Relaxed structures: amorphous La53Al41Zr6 oxide

A learned potential made each cell by melting and quenching, and DFT then relaxed it at 0 K.

A cell of the glass, with its volume free (Al17La21O61Zr2), relaxed in r2SCAN+rVV10:
101
Lattice="11.3251 0 0 0 11.3251 0 0 0 11.3251" pbc="T T T"
La 9.107 8.808 0.211
La 7.264 4.872 0.427
O 7.038 7.293 0.379
La 5.973 0.927 0.455
O 1.389 5.546 0.536
O 2.512 10.076 0.645
O 3.328 2.945 0.698
La 1.452 7.793 0.949
La 9.572 1.111 1.084
O 5.002 5.298 1.101
O 7.753 10.809 1.229
O 10.691 10.399 1.359
La 2.2 1.006 1.469
Zr 5.341 7.327 1.629
O 6.652 2.92 1.814
O 9.278 5.741 1.75
O 5.612 9.312 2.111
O 10.734 3.104 2.191
O 4.514 0.911 2.281
O 3.412 7.297 2.458
Al 7.235 9.813 2.546
O 8.504 8.586 2.691
La 4.345 3.509 2.79
Al 8.384 6.835 2.838
Al 9.839 4.52 2.901
O 0.291 7.771 2.95
O 6.697 6.403 3.031
O 8.466 1.268 3.352
O 2.136 2.637 3.402
Al 7.439 2.684 3.361
La 11.203 9.986 3.544
O 2.037 11.005 3.516
Al 0.49 3.124 3.633
O 8.464 4.016 3.824
O 11.285 4.797 3.931
La 4.433 10.511 3.912
Al 3.581 7.037 4.174
O 7.017 10.383 4.2
O 9.214 6.587 4.375
O 6.11 2.879 4.503
O 3.956 5.392 4.698
Zr 0.008 6.731 4.711
O 4.841 8.149 4.683
Al 8.154 0.317 4.772
O 11.264 2.228 5.035
O 2.101 7.52 5.089
O 9.481 10.648 5.314
La 2.038 1.153 5.51
La 6.91 5.136 5.45
La 8.16 8.42 5.585
O 10.808 8.414 5.602
O 4.45 1.018 5.714
O 0.856 10.435 5.896
O 7.492 1.153 6.116
Al 1.904 9.01 6.094
Al 5.908 1.994 6.151
O 3.522 9.682 6.21
Al 5.057 8.345 6.44
O 0.513 5.722 6.517
O 6.468 7.131 6.539
Al 10.568 10.057 6.641
O 2.017 3.194 6.721
La 2.892 5.323 6.836
La 10.748 3.62 6.866
O 5.781 3.683 6.983
O 8.941 5.495 6.988
O 6.101 9.574 7.299
O 9.311 8.965 7.465
O 4.108 7.487 7.711
O 1.333 8.488 7.652
La 4.282 11.041 8.031
O 10.506 11.174 8.042
O 5.818 1.404 8.067
La 8.02 11.001 8.228
La 10.81 7.191 8.343
O 2.252 0.93 8.373
Al 2.211 2.668 8.414
O 8.777 3.246 8.459
Al 5.473 3.049 8.613
Al 8.492 5.013 8.605
Al 2.669 7.914 8.651
O 3.748 3.481 8.876
O 0.78 3.474 8.993
O 2.154 6.333 9.13
O 6.989 5.533 9.338
La 6.264 7.728 9.318
O 2.884 9.446 9.441
O 9.783 5.595 9.691
O 7.881 9.205 9.747
La 0.7 10.853 9.738
Al 8.115 2.52 9.884
O 6.393 2.991 10.141
O 8.24 0.838 10.242
O 11.203 8.523 10.398
O 5.025 10.682 10.397
La 3.339 4.935 10.838
Al 3.813 9.558 10.941
La 11.152 4.036 10.996
O 4.302 7.847 11.118
O 0.349 1.376 11.205
O 8.941 3.218 11.27

A cell of the glass, with its volume free (Al15La21O60Zr3), relaxed in r2SCAN+rVV10:
99
Lattice="11.1839 0 0 0 11.1839 0 0 0 11.1839" pbc="T T T"
Zr 4.018 1.485 0.048
O 0.463 10.145 0.131
O 9.509 7.047 0.314
O 9.53 1.389 0.447
Al 2.731 6.691 0.423
Al 2.144 9.443 0.41
O 7.965 10.523 0.55
O 1.285 7.741 0.595
O 4.668 3.449 0.672
O 6.964 5.038 0.818
O 10.785 3.811 0.978
O 6.122 8.53 0.982
O 2.157 2.347 1.11
O 1.853 5.238 1.075
O 7.085 2.153 1.499
Al 6.165 3.641 1.547
O 4.169 6.46 1.487
Al 4.485 8.208 1.596
O 4.656 0.621 1.738
La 10.099 10.541 1.766
Al 0.751 2.897 1.998
La 11.038 6.095 2.127
O 2.87 9.251 2.16
La 9.094 2.544 2.535
La 6.478 10.532 2.472
La 7.112 6.651 2.609
O 0.127 1.4 2.75
La 2.625 0.477 2.897
La 3.299 4.568 2.882
O 8.905 4.908 2.867
O 5.823 4.39 3.091
O 8.566 8.643 3.058
O 5.187 8.282 3.313
Al 1.94 8.444 3.447
O 0.3 9.155 3.442
O 8.497 0.351 3.515
O 0.84 3.947 3.45
O 1.823 6.703 3.503
O 3.37 2.42 3.92
O 4.704 10.762 4.227
O 10.301 6.689 4.489
Zr 9.818 8.639 4.607
Al 5.939 4.564 4.828
Al 4.542 9.077 4.758
O 2.795 8.726 4.996
O 1.986 0.445 5.111
O 7.07 5.903 5.08
Al 8.841 0.593 5.246
La 9.169 4.733 5.163
O 4.277 4.964 5.212
O 9.507 2.255 5.334
La 0.911 2.398 5.377
La 4.724 1.435 5.508
O 6.559 3.086 5.509
La 1.284 6.525 5.804
O 10.017 10.544 5.798
O 7.306 0.335 6.187
O 8.297 8.783 6.226
O 5.554 8.962 6.168
O 0.122 4.538 6.437
O 11.069 8.271 6.446
Al 6.938 9.879 6.747
O 3.198 2.928 6.818
La 1.532 10.186 6.785
Al 3.985 4.512 6.883
Al 9.754 9.208 7.32
O 2.848 5.746 7.378
La 6.909 6.901 7.417
O 3.77 0.272 7.62
O 8.795 4.731 7.601
O 1.171 1.263 7.737
La 7.532 2.687 7.703
O 5.501 4.511 7.789
Al 10.523 4.541 8.006
Al 2.834 1.714 8.051
O 2.278 8.402 8.414
O 10.861 10.067 8.419
O 6.774 9.538 8.472
Al 3.236 6.947 8.588
O 9.175 8.075 8.581
O 4.926 7.323 8.681
O 8.555 0.935 9.01
O 10.594 3.193 9.118
O 11.166 5.709 9.148
La 4.532 9.793 9.22
La 10.844 0.857 9.591
O 3.103 2.501 9.577
O 7.282 6.28 9.63
La 0.062 7.961 9.699
O 7.256 3.175 9.953
O 2.949 5.935 10.016
La 5.373 5.088 10.118
O 5.624 0.704 10.239
La 1.452 4.027 10.345
La 7.78 8.484 10.467
La 8.913 4.882 10.575
Zr 7.617 1.21 10.756
O 2.945 10.927 10.858
O 3.589 8.388 11.123

A cell of the glass, with its volume free (Al17La21O61Zr2), relaxed in r2SCAN+rVV10:
101
Lattice="11.356 0 0 0 11.356 0 0 0 11.356" pbc="T T T"
O 9.258 3.692 0.26
La 1.819 5.921 0.273
La 9.409 8.157 0.309
O 8.804 10.459 0.348
O 3.923 4.494 0.466
O 7.016 7.722 0.582
O 2.405 11.038 0.713
La 8.187 1.303 0.94
La 0.317 2.636 0.908
Al 7.771 4.5 1.006
O 5.001 0.769 1.384
O 11.158 7.286 1.712
La 5.595 9.633 1.652
O 2.627 2.379 1.793
O 6.394 5.509 1.978
O 8.825 5.693 2
La 1.61 8.874 2.03
O 7.294 3.125 2.083
O 0.48 4.674 2.124
O 2.761 6.854 2.125
O 10.169 1.368 2.151
Al 7.295 7.082 2.213
Zr 3.157 0.459 2.489
La 4.836 3.554 2.541
Al 10.565 5.841 2.455
O 8.636 8.246 2.612
O 3.653 9.864 3.053
O 7.366 10.996 3.095
O 1.267 0.318 3.305
O 6.186 7.915 3.351
Al 10.866 0.467 3.499
Al 8.5 9.727 3.548
O 10.198 10.206 3.7
La 2.09 5.744 4.086
O 4.103 1.308 4.16
La 7.881 4.683 4.198
O 1.38 8.042 4.23
O 10.494 5.884 4.252
O 3.833 4.365 4.354
La 6.278 0.857 4.906
O 10.762 1.455 4.944
O 6.37 3.234 4.853
Al 6.582 8.056 5.073
La 10.613 8.197 5.159
O 8.156 8.977 5.17
La 1.969 1.879 5.297
O 0.952 3.968 5.467
La 3.045 9 5.518
Al 10.871 4.909 5.71
O 6.817 6.362 5.679
O 5.379 9.136 5.807
O 9.295 4.222 5.98
O 2.108 11.066 6.234
O 3.404 6.446 6.322
La 4.96 4.586 6.398
Al 10.281 1.175 6.565
O 10.412 10.773 6.809
O 7.339 10.985 6.763
O 0.838 8.75 6.893
O 0.097 5.865 7.036
O 8.721 1.816 7.112
O 3.211 2.803 7.131
O 9.451 7.76 7.225
Al 0.795 10.464 7.216
O 5.778 1.383 7.303
Al 8.759 3.519 7.475
Zr 8.704 9.646 7.549
O 0.207 1.796 7.626
O 7.145 4.11 7.881
Al 3.619 6.889 8.046
La 5.423 10.035 7.98
Al 7.429 1.04 8.109
Al 4.325 1.879 8.131
O 3.54 8.66 8.094
La 1.27 4.091 8.24
La 7.704 6.479 8.21
O 7.136 8.647 8.396
O 5.215 6.28 8.574
O 9.865 3.986 8.673
La 0.087 7.482 8.729
O 1.003 10.861 8.892
O 8.245 11.115 9.012
O 2.381 6.113 9.068
O 3.998 0.467 9.152
O 4.804 3.222 9.208
Al 0.486 1.128 9.272
O 9.969 9.309 9.418
Al 6.516 3.526 9.467
O 7.238 1.968 9.674
O 9.445 6.356 10.045
O 1.604 2.227 10.058
La 2.699 9.797 10.164
Al 9.53 10.85 10.156
Al 9.91 4.649 10.27
O 10.499 0.939 10.394
O 0.296 4.602 10.503
O 6.936 4.69 10.729
O 1.182 8.174 10.919
La 3.747 2.04 11.054
La 5.183 6.365 11.123
O 4.38 8.627 11.329

A cell of the glass, with its volume free (Al17La21O61Zr2), relaxed in r2SCAN+rVV10:
101
Lattice="11.3155 0 0 0 11.3155 0 0 0 11.3155" pbc="T T T"
O 2.69 3.555 0.389
O 5.404 2.815 0.453
O 1.402 8.566 0.68
O 9.061 10.119 0.737
O 7.819 4.547 1.039
La 7.707 2.008 1.18
La 0.203 2.479 1.166
Al 2.115 10.192 1.192
O 6.216 11.221 1.325
O 0.911 0.111 1.413
La 7.162 8.977 1.367
Al 3.958 2.907 1.469
La 1.223 6.157 1.512
O 10.693 4.687 1.559
La 5.733 5.68 1.565
O 3.765 7.16 1.725
O 10.267 7.267 1.823
O 3.424 1.428 2.193
O 9.749 1.636 2.208
Zr 9.023 5.337 2.565
O 7.451 6.741 2.612
O 3.165 9.921 2.594
O 4.456 4.049 2.728
La 10.469 10.969 2.862
Al 3.964 8.381 3.008
O 1.584 3.328 3.207
O 5.633 8.874 3.281
Al 10.075 7.933 3.433
La 5.214 0.068 3.474
O 7.013 1.497 3.518
Al 2.324 1.755 3.543
O 0.291 8.759 3.708
O 8.804 9.162 3.723
O 8.31 3.983 3.754
O 1.177 6.066 4.009
O 0.956 0.788 4.138
O 9.575 6.524 4.328
Al 4.621 4.403 4.435
O 3.1 8.001 4.481
Al 7.404 2.775 4.602
Al 1.485 4.425 4.583
O 5.193 6.051 4.563
Al 1.39 7.701 4.557
O 3.461 1.46 4.846
La 7.054 7.392 4.868
O 9.747 0.013 5.26
O 5.83 3.404 5.261
O 3.093 4.367 5.371
Al 8.778 9.921 5.368
La 2.218 10.51 5.377
O 0.184 4.004 5.659
O 4.395 10.453 5.761
O 7.155 10.277 5.909
La 10.922 1.796 6.055
O 8.183 2.695 6.222
O 1.239 8.343 6.165
O 9.342 8.616 6.394
O 7.791 5.789 6.454
La 10.116 5.769 6.515
La 3.811 6.675 6.557
Al 5.647 9.836 6.78
La 3.748 2.309 6.949
O 5.695 8.065 6.951
O 1.69 0.765 7.105
Zr 6.854 4.168 7.107
O 4.974 4.902 7.484
O 0.959 6.25 7.667
La 7.678 0.771 7.785
Al 1.272 7.95 7.846
O 5.985 2.414 8.039
Al 9.726 8.69 8.079
O 10.019 1.405 8.183
O 5.759 10.73 8.274
O 2.884 8.134 8.463
O 0.099 8.992 8.596
O 10.776 4.174 8.706
O 9.451 7.046 8.669
O 2.43 4.284 9.019
Al 0.914 5.186 9.04
O 7.339 4.735 9.052
O 8.683 9.684 9.102
La 6.933 7.548 9.221
La 1.354 11.186 9.313
O 3.524 1.78 9.439
Al 10.528 2.532 9.389
La 5.133 4.038 9.756
O 0.818 2.142 10.064
Al 2.374 2.911 10.09
O 7.708 0.721 10.243
O 10.754 10.949 10.333
Al 9.021 10.895 10.424
La 5.223 0.106 10.498
La 9.219 5.162 10.491
O 0.547 6.079 10.537
O 5.175 6.195 10.573
La 3.59 8.026 10.704
O 5.704 9.001 10.736
O 9.632 2.818 10.854
La 10.53 8.424 11.011
O 3.033 10.422 10.965
O 8.177 7.344 11.103

A cell of the glass, with its volume free (Al15La21O60Zr3), relaxed in r2SCAN+rVV10:
99
Lattice="11.2658 0 0 0 11.2658 0 0 0 11.2658" pbc="T T T"
O 0.68 2.924 0.034
Al 4.053 2.545 0.123
O 8.419 5.126 0.105
O 1.575 5.607 0.113
Al 3.971 8.227 0.084
O 5.149 3.93 0.225
O 8.708 8.195 0.258
La 6.799 6.702 0.478
Al 5.656 0.024 0.587
La 0.913 8.052 0.905
O 8.957 2.277 1.005
La 11.028 0.826 1.205
O 6.271 1.598 1.34
O 3.149 2.71 1.619
O 10.641 9.611 1.584
Zr 1.448 4.337 1.664
O 3.726 8.2 1.828
Zr 8.699 9.341 2.039
Al 7.834 1.484 2.104
O 6.676 8.464 2.131
La 9.221 4.361 2.25
O 11.239 5.741 2.238
O 5.009 10.768 2.165
O 1.799 11.177 2.166
O 8.568 11.235 2.406
O 6.925 5.504 2.484
Al 5.077 9.096 2.559
O 0.089 2.86 2.735
La 5.077 4.161 2.69
O 2.868 5.177 2.788
La 3.515 1.087 3.287
O 1.163 8.513 3.364
O 7.875 2.511 3.496
Al 1.306 10.266 3.588
O 8.867 8.536 3.889
La 3.081 7.095 4.119
Al 0.326 1.969 4.231
O 0.103 0.165 4.251
O 9.153 5.395 4.288
O 4.962 8.67 4.255
La 6.924 7.091 4.365
La 10.758 7.11 4.431
O 4.964 5.723 4.508
O 5.338 2.422 4.608
O 2.018 2.181 4.768
O 2.661 10.523 4.798
Al 7.042 1.955 4.937
O 7.047 0.341 5.687
O 10.858 2.459 5.724
O 1.41 6.479 5.692
Al 8.745 4.604 5.769
La 4.986 10.269 6.029
O 7.781 3.11 6.089
O 7.434 5.722 6.238
La 5.348 4.351 6.342
O 10.343 8.334 6.399
La 1.385 0.455 6.514
La 8.762 9.886 6.472
La 1.297 4.162 6.559
O 6.582 8.571 6.58
O 9.986 4.809 6.975
O 3.441 3.682 7.308
O 3.503 0.374 7.552
La 9.547 2.231 7.666
O 5.026 6.199 7.727
O 10.511 11.183 7.687
Al 5.514 7.836 7.846
O 3.966 8.743 7.792
La 0.751 7.704 7.863
O 1.529 9.922 8.132
La 7.909 5.732 8.449
La 5.191 1.715 8.467
O 0.577 2.739 8.486
O 1.438 5.6 8.518
O 5.599 10.573 8.587
O 6.102 3.877 8.749
O 7.683 1.306 9.046
O 8.396 9.696 9.097
Zr 3.352 10.192 9.123
O 9.026 3.803 9.224
O 9.824 6.91 9.18
O 6.574 7.867 9.302
Al 0.132 10.702 9.256
La 3.679 5.166 9.448
Al 6.523 9.598 9.76
Al 8.479 0.039 9.928
O 1.536 0.402 9.941
Al 1.486 2.168 9.886
O 3.105 2.851 9.941
La 10.99 4.793 9.907
Al 9.439 8.444 9.955
O 11.075 9.073 9.951
O 10.139 0.329 10.307
O 2.537 8.73 10.49
O 4.639 0.98 10.722
La 7.34 3.113 10.707
O 4.618 6.708 10.906
O 5.031 9.584 10.902
O 7.225 10.737 11.082

A cell of the glass, with its volume free (Al17La21O61Zr2), relaxed in r2SCAN+rVV10:
101
Lattice="11.4117 0 0 0 11.4117 0 0 0 11.4117" pbc="T T T"
Al 10.825 5.495 0.207
O 7.772 7.913 0.459
Al 0.583 2.838 0.692
O 2.92 6.981 0.797
Al 3.825 10.083 1.113
O 10.766 4.041 1.178
O 10.931 6.944 1.154
O 2.648 11.327 1.183
O 5.462 10.705 1.309
O 0.009 1.313 1.367
O 6.758 2.134 1.429
O 2.13 3.27 1.519
La 8.907 0.681 1.708
La 4.439 1.712 1.699
O 7.684 5.685 1.745
Al 7.839 7.415 2.155
Al 2.81 7.638 2.418
O 3.963 9.02 2.505
Al 5.902 9.739 2.739
Al 11.021 7.418 2.799
O 1.191 8.298 2.877
O 7.611 10.357 2.91
O 6.405 8.034 2.985
O 10.575 10.704 2.953
La 1.285 0.375 3.081
O 4.751 3.501 3.104
O 9.276 7.756 3.093
La 7.032 3.906 3.165
O 8.962 2.184 3.498
La 10.692 3.883 3.645
O 3.527 0.542 3.831
O 3.243 6.594 3.782
O 11.279 6.212 4.099
La 2.99 4.117 4.212
O 1.146 2.485 4.436
O 5.709 10.3 4.52
O 8.864 4.693 4.628
Al 7.521 10.141 4.629
Al 10.354 10.475 4.625
O 6.385 5.669 4.947
La 5.171 7.493 4.956
Al 4.106 10.91 5.086
Al 8.823 1.751 5.213
O 8.782 11.269 5.239
La 9.076 6.765 5.297
La 1.459 7.823 5.258
O 10.534 8.875 5.346
O 3.308 9.35 5.501
O 0.203 11.408 5.475
O 7.251 2.303 5.73
O 7.519 8.802 5.78
Al 0.427 1.723 5.873
O 10.258 2.478 5.88
O 3.957 3.744 6.272
O 2.15 5.96 6.495
O 4.319 0.174 6.722
La 6.642 4.359 6.913
La 6.581 0.644 7.27
Al 3.428 5.068 7.27
O 1.067 2.095 7.429
O 4.904 6.024 7.439
Al 7.304 8.473 7.525
O 1.168 8.667 7.451
O 7.95 6.818 7.551
La 10.553 9.756 7.585
O 5.535 8.637 7.839
O 9.018 1.035 7.898
O 10.317 5.071 7.94
La 3.203 9.714 7.932
O 5.8 2.558 8.193
La 3.317 2.135 8.353
O 8.106 9.664 8.516
La 10.605 2.845 8.614
La 0.9 6.431 8.586
Al 4.95 7.18 8.727
O 2.876 4.488 8.815
Al 9.104 6.055 8.775
O 10.191 7.659 8.759
O 2.545 0.065 9.033
O 7.682 4.821 9.283
O 3.278 7.361 9.287
Zr 8.767 0.193 9.72
O 6.681 0.303 9.659
O 10.646 10.7 9.678
O 6.084 7.243 10.02
O 0.804 2.41 10.393
La 6.559 2.713 10.466
O 0.834 5.379 10.613
O 9.419 6.012 10.616
O 1.133 8.777 10.601
O 9.006 1.881 10.668
La 6.432 9.555 10.701
La 1.166 0.037 10.764
O 4.181 2.419 10.788
Al 2.7 8.057 10.835
O 3.896 9.364 10.944
La 10.122 8.538 10.992
Zr 7.218 5.942 11.093
La 3.187 4.605 11.181
O 5.66 4.766 11.376
O 8.573 10.41 11.406
